Relaxed point defects in SrN6 (Fddd)

Each is one defect in a periodic cell, named by the atoms that it adds and removes. Nearby atoms may have rearranged, and its site needn't be the most stable one. Unless it was free, the lattice is the bulk crystal's, which may come from another functional.

One N vacancy (N71Sr12, net moment 1 μB), relaxed in r2SCANh:
83
Lattice="9.1409 0 5.9056 18.2819 0 0 0 11.5681 0" pbc="T T T"
N 4.727 0.705 0.036
N 15.973 1.44 0.032
N 3.832 1.452 0.032
N 15.078 2.187 0.036
N 0.129 3.586 0.033
N 6.309 3.56 0.02
N 5.412 4.309 0.045
N 11.42 4.283 0.039
N 17.52 4.337 0.041
N 4.518 5.054 0.045
N 16.629 5.09 0.021
N 1.66 6.487 0.047
N 13.836 6.494 0.007
N 0.762 7.23 0.033
N 5.969 7.966 0.007
N 18.146 7.974 0.047
N 3.176 9.371 0.021
N 15.287 9.406 0.045
N 2.285 10.123 0.041
N 8.386 10.177 0.039
N 14.393 10.151 0.045
N 1.395 10.874 0.033
N 13.496 10.9 0.02
N 16.868 0.692 0.056
N 2.937 2.2 0.056
N 10.479 4.971 0.072
N 9.327 9.489 0.072
Sr 6.957 1.431 1.492
Sr 19.044 1.446 1.518
Sr 12.848 1.461 1.492
Sr 3.822 7.24 1.508
Sr 9.903 7.23 1.494
Sr 15.983 7.22 1.508
N 15.063 0.677 2.916
N 15.951 1.432 2.948
N 22.137 1.46 2.948
N 4.743 2.215 2.916
N 12.073 6.448 2.942
N 5.991 6.462 2.939
N 7.732 8.013 2.942
N 13.815 7.998 2.939
N 9.043 0.66 3.02
N 21.247 0.706 2.955
N 9.903 1.446 3.031
N 10.762 2.232 3.02
N 16.84 2.186 2.955
N 7.547 3.57 2.997
N 13.589 3.565 3
N 19.704 3.584 2.971
N 14.475 4.323 2.988
N 8.41 4.355 3.007
N 20.58 4.353 2.973
N 9.271 5.139 3.045
N 15.361 5.082 3.005
N 21.456 5.121 3.004
N 18.18 6.446 2.96
N 6.861 7.237 2.955
N 12.944 7.223 2.955
N 19.044 7.23 2.975
N 19.908 8.014 2.96
N 10.534 9.322 3.045
N 16.631 9.339 3.004
N 22.726 9.378 3.005
N 5.33 10.137 2.988
N 11.396 10.106 3.007
N 17.508 10.108 2.973
N 6.216 10.895 3
N 12.259 10.89 2.997
N 18.384 10.876 2.971
Sr 17.554 4.27 4.43
Sr 23.635 4.333 4.438
Sr 14.452 10.127 4.438
Sr 20.534 10.19 4.43
Sr 11.446 4.34 4.487
Sr 8.36 10.12 4.487
N 19.524 1.114 5.884
N 18.563 1.779 5.884
N 21.494 3.589 5.892
N 16.91 6.482 5.903
N 16.01 7.225 5.895
N 22.077 7.235 5.895
N 21.177 7.978 5.903
N 16.593 10.871 5.892
